Relaxed structures from a DFT study of these cases:
- an O vacancy with added N near the interface of amorphous Al2O3 on amorphous InGaZnO4
- an O vacancy near the interface of amorphous Al2O3 on amorphous InGaZnO4

They can include metastable forms and reference structures, such as a clean host or a free molecule. Learned potentials proposed many of the starting structures, and made any amorphous part.

A periodic cell (Al52Ga20In20NO157Zn20, charge +4, net moment 1 μB), relaxed in r2SCAN:
270
Lattice="11 0 0 0 11 0 0 0 25.6374" pbc="T T T"
Ga 8.264 3.744 0.045
O 7.615 9.462 0.245
O 0.323 9.988 0.222
In 2.617 4.011 0.499
O 5.728 7.195 0.585
Zn 3.521 0.61 0.722
Zn 6.72 0.02 0.83
O 9.065 5.256 1.03
Ga 5.717 5.325 1.072
In 3.655 7.601 1.092
In 9.465 9.177 1.116
O 5.874 3.253 1.183
O 1.487 7.802 1.152
In 0.092 6.219 1.259
O 3.874 5.442 1.375
O 0.243 1.068 1.643
Zn 0.012 2.987 1.562
O 9.039 3.068 1.618
O 3.385 9.879 1.633
O 3.04 2.276 1.663
Zn 1.51 9.728 1.804
O 0.912 4.508 2.269
O 5.676 0.385 2.37
O 9.703 7.545 2.533
Ga 5.835 2.182 2.612
O 8.776 10.589 2.617
O 6.45 5.664 2.832
Zn 8.451 5.888 2.849
Ga 10.377 0.377 3.081
O 4.418 7.828 3.115
Ga 2.912 2.123 3.467
O 0.422 9.8 3.452
In 4.359 10.016 3.525
Zn 8.861 2.969 3.574
O 1.121 6.77 3.704
O 7.169 2.094 3.902
O 4.646 2.801 3.916
Zn 4.979 4.857 3.935
Ga 1.321 4.912 4.046
Ga 10.802 8.025 3.961
O 2.989 0.477 4.234
O 9.318 4.705 4.174
Zn 2.943 7.206 4.267
In 6.146 7.529 4.273
O 10.065 1.608 4.363
In 7.63 0.088 4.466
O 1.717 3.053 4.451
O 3.212 5.28 4.632
O 6.137 9.632 4.585
Zn 1.633 10.268 4.941
O 8.031 7.15 4.965
O 3.028 8.933 5.122
Ga 5.774 2.583 5.526
O 6.183 4.393 5.463
Zn 0.175 2.682 5.636
In 8.264 5.223 5.838
O 10.783 8.232 5.761
O 0.802 4.883 5.923
O 8.868 10.323 5.938
O 5.19 6.921 6.085
O 6.897 1.354 6.352
In 2.769 4.081 6.39
O 4.212 2.437 6.639
In 8.761 8.345 6.636
Zn 0.339 6.553 6.679
O 1.065 10.802 6.723
In 4.038 8.397 6.876
Zn 2.839 0.939 7.003
O 9.819 2.454 7.081
O 1.555 2.541 7.22
Zn 5.655 5.463 7.302
O 9.446 6.388 7.312
O 4.342 10.477 7.325
In 9.988 0.327 7.373
O 1.926 7.585 7.505
Ga 1.02 9.18 7.629
O 7.425 4.578 7.654
O 7.048 8.872 7.798
In 6.457 10.891 7.813
In 7.94 2.613 8.093
O 4.01 4.579 8.125
O 10.267 9.178 8.292
Ga 4.346 2.698 8.622
O 8.321 0.543 8.733
In 0.181 3.086 8.717
O 6.056 2.058 8.878
Zn 8.505 5.621 8.9
O 4.24 8.338 9.002
O 3.303 1.154 9.079
O 2.017 9.734 9.223
Ga 3.921 10.25 9.213
O 10.849 1.067 9.391
O 9.315 3.858 9.442
O 5.915 6.095 9.359
Zn 2.348 7.701 9.535
In 6.3 8.153 9.61
Zn 1.586 0.479 9.901
O 8.42 7.267 9.939
Ga 10.055 8.185 9.855
O 1.561 4.017 9.961
Ga 4.419 5.248 9.961
O 5.681 10.409 9.953
O 0.483 7.096 10.126
O 4.268 3.453 10.484
In 9.302 0.379 10.681
Zn 6.117 1.419 10.675
O 3.154 6.375 10.768
Ga 2.604 3.026 11.195
O 9.675 9.394 11.183
O 7.929 1.766 11.379
In 1.072 5.542 11.364
O 1.982 1.356 11.549
In 9 3.518 11.479
Zn 8.079 6.967 11.793
O 3.483 9.228 11.788
O 7.828 5.09 11.973
Ga 4.271 7.386 12.036
O 6.028 8.272 11.972
O 10.872 3.55 12.112
Zn 5.146 10.193 12.174
O 5.127 1.098 12.262
O 5.213 5.785 12.398
O 2.331 4.088 12.728
O 10.175 0.353 12.754
Ga 0.922 0.999 12.973
Ga 9.978 9.287 13.069
Al 6.59 4.966 13.178
O 0.341 5.708 13.312
O 8.452 7.995 13.311
Ga 2.398 9.087 13.32
O 0.594 8.361 13.35
Zn 3.905 4.779 13.513
O 3.193 7.315 13.509
Ga 5.798 1.886 13.713
O 5.553 3.661 13.708
Al 0.677 3.969 13.684
Ga 6.73 8.424 13.856
O 1.71 10.708 13.945
N 7.854 2.093 14.047
O 8.23 3.26 13.99
O 6.292 10.187 14.052
O 0.73 2.263 14.229
Al 0.609 6.96 14.485
O 7.199 5.706 14.712
O 9.558 9.813 14.798
In 9.443 0.809 14.932
O 3.204 9.224 15.143
O 4.051 5.668 15.326
Al 3.593 7.498 15.331
O 5.67 7.622 15.272
O 5.269 1.382 15.428
O 0.8 4.306 15.537
O 10.205 7.097 15.532
O 1.911 6.764 15.637
Al 8.587 6.387 15.72
Al 1.993 10.371 15.72
Al 6.155 10.855 15.684
O 3.019 3.331 15.792
Al 5.727 5.735 15.844
Al 1.278 2.53 15.971
Al 2.409 5.045 16.018
Al 9.889 8.772 16.191
O 7.777 0.243 16.278
O 10.366 2.047 16.343
O 8.173 8.072 16.318
O 2.032 0.987 16.371
Al 4.518 2.7 16.438
O 0.527 9.539 16.418
O 5.654 4.074 16.651
O 8.716 4.92 16.739
O 5.545 9.693 16.832
Al 9.419 3.337 17.004
Al 6.527 8.162 16.955
O 3.93 7.624 17.297
O 7.789 2.686 17.368
O 6.579 6.283 17.378
Al 7.118 4.326 17.594
O 2.721 10.145 17.703
O 2.502 5.199 17.796
Al 7.773 1.014 17.862
Al 4.186 9.275 17.854
O 4.169 1.918 17.974
O 1.331 2.642 18.061
Al 0.998 9.519 18.139
Al 2.521 1.021 18.171
Al 2.77 6.837 18.37
O 10.172 8.993 18.536
O 1.355 7.84 18.575
O 6.359 0.424 18.702
O 9.294 0.726 18.735
O 9.956 3.37 18.677
O 6.797 8.428 18.722
Al 1.326 4.299 18.757
O 0.838 0.203 18.855
Al 10.812 1.787 18.861
O 0.091 5.538 18.967
Al 7.22 6.712 19.139
O 7.466 4.689 19.309
O 8.969 6.691 19.281
Al 10.709 7.301 19.274
Al 5.001 1.42 19.51
Al 9.418 4.924 19.467
O 4.561 9.271 19.632
Al 9.476 10.211 19.656
Al 6.365 9.883 19.832
O 3.273 0.779 19.941
O 3.506 6.672 19.966
O 5.919 2.751 20.42
O 2.027 4.178 20.386
O 5.974 6.331 20.351
O 0.461 1.917 20.546
O 7.99 10.141 20.523
Al 0.999 0.164 20.753
Al 6.109 4.573 20.791
Al 4.882 7.705 20.762
O 1.998 9.663 20.794
O 5.542 0.279 20.958
O 0.096 7.379 21.003
Al 3.711 10.297 21.024
Al 3.02 5.456 21.139
O 10.445 10.352 21.078
O 9.715 4.691 21.179
O 6.243 8.717 21.451
Al 1.38 2.983 21.553
Al 6.517 1.622 21.744
O 4.421 4.524 21.696
Al 1.633 8.138 21.777
Al 0.133 5.762 21.946
O 3.66 8.363 21.965
Al 7.632 9.524 22.145
O 8.197 2.171 22.211
O 1.92 6.331 22.173
O 7.145 4.751 22.294
Al 8.717 3.902 22.391
O 2.751 2.383 22.511
O 1.033 0.393 22.558
O 0.638 4.061 22.666
O 3.849 10.866 22.822
Al 10.622 10.194 22.873
Al 4.171 3.304 22.953
O 9.101 9.024 22.993
O 7.098 0.039 23.1
O 5.588 2.246 23.142
Al 2.48 0.825 23.348
O 0.766 8.813 23.287
O 10.197 6.034 23.392
O 5.077 6.527 23.455
Al 4.184 7.987 23.609
Al 6.588 5.772 23.655
Al 8.41 1.255 23.773
Al 5.362 10.862 23.753
Al 9.396 7.471 23.865
O 9.942 0.448 24.135
O 9.27 3.724 24.086
O 7.662 7.123 24.168
O 5.449 9.148 24.223
Al 0.03 4.198 24.297
O 4.107 3.471 24.706
O 2.891 8.128 24.765
O 2.123 0.68 25.014
Al 1.096 8.44 25.038
O 7.518 1.981 25.138
Al 5.714 2.601 25.072
O 6.665 4.649 25.066
Al 6.632 8.206 25.153
O 5.21 0.785 25.277
O 0.412 2.696 25.263
O 1.088 5.217 25.302
Al 0.375 0.852 25.436
O 10.286 7.739 25.377

A periodic cell (Al52Ga20In20NO157Zn20, charge +2, net moment 1 μB), relaxed in r2SCAN:
270
Lattice="11 0 0 0 11 0 0 0 25.6374" pbc="T T T"
Ga 8.277 3.754 0.337
O 7.591 9.505 0.28
O 0.28 9.938 0.254
In 2.583 3.983 0.542
O 5.695 7.193 0.631
Zn 6.904 0.263 0.697
Zn 3.595 0.564 0.729
Ga 5.704 5.322 1.099
O 8.986 5.342 1.053
In 3.593 7.553 1.111
In 9.428 9.124 1.127
O 5.918 3.271 1.208
In 10.97 6.161 1.196
O 1.412 7.742 1.155
O 3.852 5.417 1.381
O 9.066 2.669 1.619
O 3.375 9.819 1.617
O 3.122 2.244 1.66
Zn 10.973 2.901 1.671
O 0.43 0.983 1.758
Zn 1.5 9.689 1.824
O 0.925 4.473 2.225
O 5.723 0.358 2.272
Ga 5.826 2.146 2.602
O 9.707 7.54 2.558
O 8.834 10.561 2.627
O 6.432 5.621 2.873
Zn 8.471 5.826 2.897
Ga 10.416 0.341 3.135
O 4.4 7.768 3.113
Ga 2.92 2.072 3.453
Zn 8.87 2.889 3.527
O 0.46 9.752 3.491
In 4.411 9.961 3.463
O 1.141 6.726 3.732
O 7.162 2.075 3.884
O 4.649 2.763 3.923
Zn 5.013 4.783 3.987
Ga 1.345 4.875 4.008
Ga 10.832 7.993 3.965
O 3.05 0.425 4.206
O 9.34 4.604 4.209
Zn 2.957 7.165 4.287
In 6.149 7.435 4.267
In 7.61 0.029 4.412
O 10.093 1.554 4.443
O 1.714 3.013 4.415
O 6.174 9.521 4.483
O 3.229 5.231 4.626
Zn 1.695 10.24 4.938
O 8.026 7.02 4.996
O 3.061 8.892 5.129
Ga 5.798 2.487 5.515
O 6.211 4.304 5.531
Zn 0.136 2.752 5.641
O 10.805 8.178 5.771
O 8.921 10.244 5.836
O 0.811 4.838 5.904
In 8.307 5.09 5.904
O 5.178 6.85 6.089
O 6.77 1.088 6.166
In 2.788 4.034 6.359
O 4.204 2.394 6.621
In 8.764 8.299 6.61
Zn 0.355 6.509 6.677
O 1.065 10.779 6.7
In 4.052 8.351 6.881
Zn 2.833 0.902 6.994
O 9.767 2.514 7.137
In 9.971 0.372 7.217
O 1.549 2.515 7.187
Zn 5.704 5.401 7.308
O 9.464 6.349 7.316
O 4.303 10.437 7.327
O 1.926 7.561 7.518
Ga 1 9.156 7.607
O 7.009 8.841 7.728
O 7.464 4.502 7.756
In 6.446 10.876 7.789
O 4.021 4.541 8.109
O 10.259 9.149 8.268
In 8.059 2.634 8.507
O 8.361 0.458 8.626
Ga 4.357 2.667 8.579
In 0.242 3.104 8.714
O 6.055 1.973 8.779
Zn 8.54 5.649 8.93
O 4.23 8.318 9.01
O 3.308 1.146 9.076
O 2.003 9.723 9.219
Ga 3.909 10.229 9.206
O 10.877 1.084 9.327
O 5.905 6.091 9.338
O 9.504 4.015 9.536
Zn 2.347 7.696 9.549
In 6.297 8.15 9.563
Ga 10.063 8.175 9.833
Zn 1.586 0.479 9.888
O 1.68 3.994 9.934
Ga 4.419 5.225 9.924
O 8.397 7.324 9.913
O 5.677 10.393 9.941
O 0.49 7.082 10.133
O 4.351 3.42 10.469
In 9.339 0.382 10.585
Zn 6.072 1.459 10.645
O 8 1.982 10.829
O 3.19 6.356 10.778
O 9.704 9.411 11.143
Ga 2.682 3.001 11.203
In 1.092 5.493 11.322
O 2.027 1.337 11.544
In 9.069 3.6 11.594
Zn 7.973 7.041 11.774
O 3.499 9.224 11.79
O 7.815 5.174 11.88
O 6.042 8.286 11.966
O 10.989 3.538 12.072
Ga 4.312 7.356 12.054
Zn 5.153 10.206 12.153
O 5.197 1.109 12.265
O 5.293 5.799 12.475
O 10.158 0.429 12.639
O 2.398 4.088 12.717
Ga 0.909 1.017 12.942
Ga 9.979 9.324 13.016
Al 6.7 4.855 13.202
O 0.382 5.701 13.281
O 8.447 8.062 13.284
O 0.586 8.373 13.327
Ga 2.4 9.095 13.308
Zn 3.943 4.816 13.522
O 3.204 7.327 13.513
O 8.145 3.355 13.637
Al 0.749 3.972 13.665
Ga 5.849 1.9 13.75
O 5.512 3.668 13.76
N 7.79 2.103 13.946
Ga 6.726 8.44 13.864
O 1.668 10.707 13.928
O 6.271 10.194 14.073
O 0.786 2.277 14.208
Al 0.61 6.962 14.447
O 7.228 5.718 14.722
O 9.578 9.917 14.723
In 9.309 0.917 14.854
O 3.167 9.235 15.148
Al 3.574 7.51 15.342
O 5.67 7.636 15.277
O 5.235 1.38 15.446
O 4.043 5.692 15.358
O 0.803 4.318 15.522
O 10.183 7.13 15.462
O 1.89 6.773 15.628
Al 8.585 6.404 15.733
Al 1.952 10.387 15.709
Al 6.132 10.869 15.703
O 3.012 3.346 15.814
Al 5.736 5.752 15.822
Al 1.269 2.538 15.959
Al 2.404 5.057 16.03
Al 9.869 8.822 16.065
O 7.763 0.234 16.29
O 10.353 2.07 16.287
O 8.178 8.118 16.299
O 2.02 0.997 16.371
Al 4.52 2.719 16.437
O 0.484 9.556 16.425
O 5.66 4.096 16.654
O 8.733 4.951 16.766
O 5.517 9.698 16.84
Al 9.427 3.352 16.979
Al 6.528 8.186 16.957
O 3.897 7.636 17.306
O 7.801 2.707 17.368
O 6.592 6.314 17.364
Al 7.122 4.345 17.594
O 2.695 10.163 17.71
O 2.469 5.212 17.811
Al 7.775 1.03 17.858
Al 4.155 9.286 17.861
O 4.174 1.954 17.985
O 1.33 2.652 18.066
Al 2.517 1.051 18.174
Al 0.959 9.546 18.15
Al 2.734 6.851 18.38
O 9.997 3.404 18.641
O 1.341 7.874 18.584
O 10.182 9.037 18.631
O 6.355 0.453 18.689
O 6.776 8.451 18.725
O 9.289 0.762 18.752
Al 1.262 4.32 18.756
O 0.828 0.225 18.873
Al 10.812 1.805 18.875
O 0.059 5.601 18.902
Al 7.198 6.736 19.151
O 7.466 4.723 19.302
O 8.944 6.735 19.307
Al 10.687 7.349 19.293
Al 9.406 4.961 19.419
Al 5.022 1.474 19.527
O 4.531 9.292 19.641
Al 9.461 10.256 19.699
Al 6.341 9.917 19.834
O 3.247 0.843 19.939
O 3.451 6.695 19.985
O 5.936 6.347 20.345
O 1.939 4.224 20.414
O 5.955 2.776 20.46
O 7.961 10.178 20.53
O 0.446 1.934 20.558
Al 0.99 0.184 20.776
Al 6.113 4.593 20.834
Al 4.847 7.728 20.776
O 2.012 9.7 20.83
O 5.505 0.321 20.925
O 0.095 7.394 21.022
Al 3.719 10.392 21.001
O 9.776 4.667 21.092
O 10.425 10.402 21.122
Al 2.969 5.483 21.16
O 6.209 8.746 21.456
Al 1.339 3 21.579
O 4.382 4.553 21.686
Al 6.572 1.633 21.841
Al 1.633 8.158 21.805
Al 0.069 5.769 21.952
O 3.618 8.299 22.007
O 1.848 6.308 22.23
Al 7.581 9.603 22.167
O 8.236 2.331 22.273
O 7.167 4.864 22.319
Al 8.81 4.159 22.484
O 1.029 0.437 22.575
O 2.719 2.432 22.56
O 0.536 4.03 22.716
O 3.846 10.894 22.801
Al 10.595 10.243 22.916
O 6.979 0.097 23.018
Al 4.15 3.365 22.98
O 9.054 9.078 23.016
O 5.61 2.396 23.149
O 9.8 5.945 23.201
O 0.743 8.841 23.294
Al 2.483 0.836 23.371
O 5.01 6.473 23.53
Al 4.148 7.951 23.649
Al 6.558 5.794 23.723
Al 9.278 7.479 23.832
Al 5.343 10.846 23.763
Al 8.696 1.707 23.894
O 10.002 0.537 24.201
O 9.317 3.527 24.209
O 7.567 7.191 24.21
O 5.384 9.142 24.266
Al 0.094 3.967 24.389
O 4.081 3.514 24.734
O 2.836 8.082 24.782
O 2.163 0.555 25.03
Al 5.729 2.671 25.05
Al 1.048 8.409 25.044
O 6.687 4.624 25.087
O 5.191 0.843 25.226
O 7.5 1.959 25.195
Al 6.578 8.257 25.235
O 1.014 5.175 25.26
O 10.265 7.699 25.288
O 0.575 2.597 25.375
Al 0.452 0.769 25.538

A periodic cell (Al52Ga20In20NO157Zn20, charge +2, net moment 1 μB), relaxed in r2SCAN:
270
Lattice="11 0 0 0 11 0 0 0 25.6374" pbc="T T T"
Ga 8.268 3.756 0.345
O 7.592 9.508 0.279
O 0.279 9.94 0.251
In 2.579 3.984 0.542
O 5.685 7.191 0.611
Zn 6.905 0.267 0.689
Zn 3.6 0.565 0.73
Ga 5.701 5.325 1.1
O 8.979 5.346 1.052
In 3.588 7.553 1.107
In 9.43 9.126 1.128
O 5.932 3.277 1.205
In 10.967 6.162 1.198
O 1.41 7.744 1.15
O 3.849 5.419 1.373
O 9.066 2.671 1.622
O 3.378 9.81 1.601
O 3.125 2.248 1.652
Zn 10.972 2.902 1.678
O 0.43 0.984 1.758
Zn 1.504 9.694 1.822
O 5.71 0.36 2.249
O 0.925 4.475 2.223
Ga 5.828 2.144 2.596
O 9.712 7.539 2.553
O 8.84 10.556 2.632
O 6.428 5.626 2.87
Zn 8.468 5.829 2.9
Ga 10.422 0.339 3.138
O 4.405 7.769 3.11
Ga 2.923 2.073 3.447
In 4.418 9.961 3.448
Zn 8.865 2.889 3.533
O 0.469 9.752 3.492
O 1.149 6.725 3.726
O 7.161 2.058 3.877
O 4.652 2.761 3.912
Zn 5.018 4.779 3.994
Ga 1.362 4.872 4.008
Ga 10.84 7.991 3.959
O 3.046 0.414 4.169
O 9.32 4.605 4.217
Zn 2.96 7.167 4.289
In 6.143 7.437 4.276
In 7.622 0.028 4.422
O 10.094 1.555 4.441
O 1.715 3.011 4.403
O 6.175 9.529 4.485
O 3.235 5.235 4.623
Zn 1.709 10.24 4.94
O 8.026 7.028 4.983
O 3.078 8.894 5.131
Ga 5.791 2.477 5.515
O 6.207 4.293 5.529
Zn 0.144 2.753 5.637
O 10.805 8.169 5.763
O 8.937 10.242 5.837
O 0.819 4.833 5.9
In 8.264 5.096 5.9
O 5.207 6.843 6.117
O 6.801 1.105 6.18
In 2.805 4.044 6.379
O 4.202 2.355 6.6
In 8.77 8.296 6.6
Zn 0.345 6.501 6.66
O 1.081 10.774 6.705
In 4.076 8.354 6.878
Zn 2.837 0.91 7.015
O 9.769 2.5 7.137
In 9.982 0.362 7.226
O 1.545 2.51 7.179
O 9.452 6.349 7.309
O 4.316 10.434 7.347
Zn 5.65 5.38 7.379
O 1.939 7.557 7.494
Ga 1.025 9.156 7.62
O 7.019 8.854 7.723
O 7.447 4.503 7.762
In 6.444 10.889 7.793
O 4.01 4.515 8.093
O 10.278 9.15 8.267
In 8.051 2.629 8.48
O 8.361 0.454 8.633
Ga 4.358 2.712 8.572
In 0.242 3.094 8.705
O 6.047 1.971 8.78
Zn 8.534 5.652 8.924
O 4.254 8.31 9.016
O 3.321 1.162 9.094
O 2.025 9.706 9.228
Ga 3.917 10.223 9.22
O 10.88 1.074 9.334
O 5.953 6.077 9.385
O 9.5 4.01 9.522
Zn 2.388 7.608 9.48
In 6.318 8.148 9.546
Ga 10.093 8.176 9.83
Zn 1.593 0.468 9.882
O 1.671 3.959 9.945
O 8.419 7.337 9.916
O 5.679 10.378 9.982
O 0.505 7.061 10.107
Ga 4.684 5.226 10.367
O 4.388 3.388 10.511
In 9.331 0.384 10.585
Zn 6.05 1.484 10.649
O 7.987 1.98 10.84
O 3.197 6.364 10.792
O 9.743 9.416 11.145
Ga 2.688 2.975 11.188
In 1.122 5.486 11.306
O 2.028 1.316 11.55
In 9.075 3.597 11.569
Zn 8.007 7.048 11.772
O 3.497 9.255 11.822
O 7.815 5.18 11.864
Ga 4.268 7.424 12.033
O 6.025 8.241 12.02
O 10.979 3.52 12.085
Zn 5.171 10.218 12.163
O 5.186 1.124 12.278
O 5.239 5.686 12.251
O 10.14 0.443 12.653
O 2.401 4.079 12.703
Ga 0.9 1.024 12.942
Ga 9.99 9.332 13.018
Al 6.718 4.818 13.183
O 0.395 5.7 13.265
O 8.452 8.073 13.281
O 0.594 8.367 13.333
Ga 2.39 9.105 13.328
Zn 3.914 4.84 13.531
O 3.239 7.314 13.526
O 8.113 3.37 13.615
Al 0.753 3.971 13.657
Ga 5.818 1.922 13.762
O 5.488 3.7 13.768
Ga 6.731 8.444 13.877
O 1.639 10.708 13.943
N 7.759 2.122 13.951
O 6.27 10.199 14.074
O 0.812 2.283 14.208
Al 0.606 6.951 14.445
O 7.196 5.742 14.678
O 9.58 9.921 14.723
In 9.29 0.921 14.838
O 3.154 9.237 15.149
O 5.659 7.639 15.282
O 4.042 5.691 15.35
Al 3.578 7.517 15.353
O 5.22 1.386 15.454
O 0.798 4.326 15.518
O 10.175 7.125 15.453
O 1.891 6.775 15.622
Al 8.57 6.406 15.71
Al 1.937 10.391 15.72
Al 6.122 10.875 15.703
O 3.006 3.352 15.822
Al 5.731 5.75 15.823
Al 1.263 2.541 15.959
Al 2.395 5.061 16.032
Al 9.865 8.819 16.059
O 7.755 0.236 16.285
O 10.342 2.074 16.264
O 8.167 8.12 16.279
O 2.014 1 16.38
O 0.476 9.551 16.435
Al 4.507 2.722 16.452
O 5.653 4.097 16.654
O 8.71 4.939 16.721
O 5.509 9.7 16.837
Al 9.415 3.349 16.966
Al 6.522 8.189 16.955
O 3.895 7.637 17.308
O 7.789 2.702 17.36
O 6.594 6.314 17.353
Al 7.118 4.34 17.59
O 2.688 10.161 17.712
O 2.475 5.216 17.812
Al 7.768 1.028 17.858
Al 4.152 9.289 17.866
O 4.162 1.957 17.998
O 1.317 2.659 18.066
Al 2.507 1.049 18.183
Al 0.953 9.543 18.161
Al 2.737 6.853 18.389
O 9.972 3.4 18.631
O 1.338 7.868 18.583
O 10.181 9.035 18.642
O 6.346 0.45 18.685
O 9.283 0.76 18.747
O 6.777 8.45 18.72
Al 1.272 4.324 18.759
O 0.822 0.231 18.872
Al 10.801 1.811 18.879
O 0.057 5.592 18.899
Al 7.198 6.733 19.146
O 7.465 4.722 19.294
O 8.944 6.728 19.294
Al 10.685 7.343 19.292
Al 9.404 4.954 19.422
Al 5.015 1.468 19.536
O 4.53 9.287 19.64
Al 9.459 10.259 19.702
Al 6.337 9.915 19.836
O 3.238 0.832 19.947
O 3.452 6.697 19.993
O 5.935 6.343 20.336
O 1.94 4.227 20.417
O 5.955 2.773 20.457
O 7.958 10.18 20.528
O 0.441 1.942 20.557
Al 0.989 0.19 20.775
Al 6.11 4.59 20.833
Al 4.852 7.724 20.785
O 1.995 9.694 20.817
O 5.503 0.317 20.925
O 0.09 7.389 21.02
Al 3.709 10.37 21.011
O 9.777 4.664 21.093
O 10.42 10.414 21.124
Al 2.97 5.484 21.168
O 6.215 8.741 21.451
Al 1.336 3.003 21.582
O 4.382 4.548 21.682
Al 6.575 1.632 21.841
Al 1.623 8.162 21.804
Al 0.068 5.77 21.956
O 3.618 8.332 21.998
O 1.849 6.317 22.232
Al 7.58 9.605 22.167
O 8.236 2.336 22.272
O 7.164 4.869 22.314
Al 8.807 4.166 22.488
O 1.032 0.44 22.572
O 2.716 2.435 22.56
O 0.538 4.038 22.719
O 3.842 10.9 22.801
Al 10.592 10.25 22.918
O 6.978 0.099 23.014
Al 4.15 3.363 22.979
O 9.053 9.081 23.014
O 5.61 2.397 23.145
O 9.791 5.949 23.196
O 0.739 8.846 23.29
Al 2.482 0.841 23.374
O 5.01 6.49 23.482
Al 4.146 7.965 23.643
Al 6.55 5.802 23.716
Al 9.273 7.483 23.832
Al 5.341 10.855 23.76
Al 8.701 1.716 23.894
O 10.004 0.542 24.198
O 9.317 3.532 24.208
O 7.561 7.197 24.205
O 5.383 9.151 24.263
Al 0.092 3.969 24.393
O 4.081 3.521 24.73
O 2.832 8.081 24.772
O 2.163 0.558 25.031
Al 5.731 2.68 25.046
Al 1.045 8.411 25.042
O 6.678 4.628 25.076
O 5.191 0.853 25.219
O 7.501 1.964 25.192
Al 6.577 8.265 25.233
O 1.01 5.179 25.258
O 10.263 7.701 25.284
O 0.575 2.599 25.376
Al 0.454 0.772 25.541
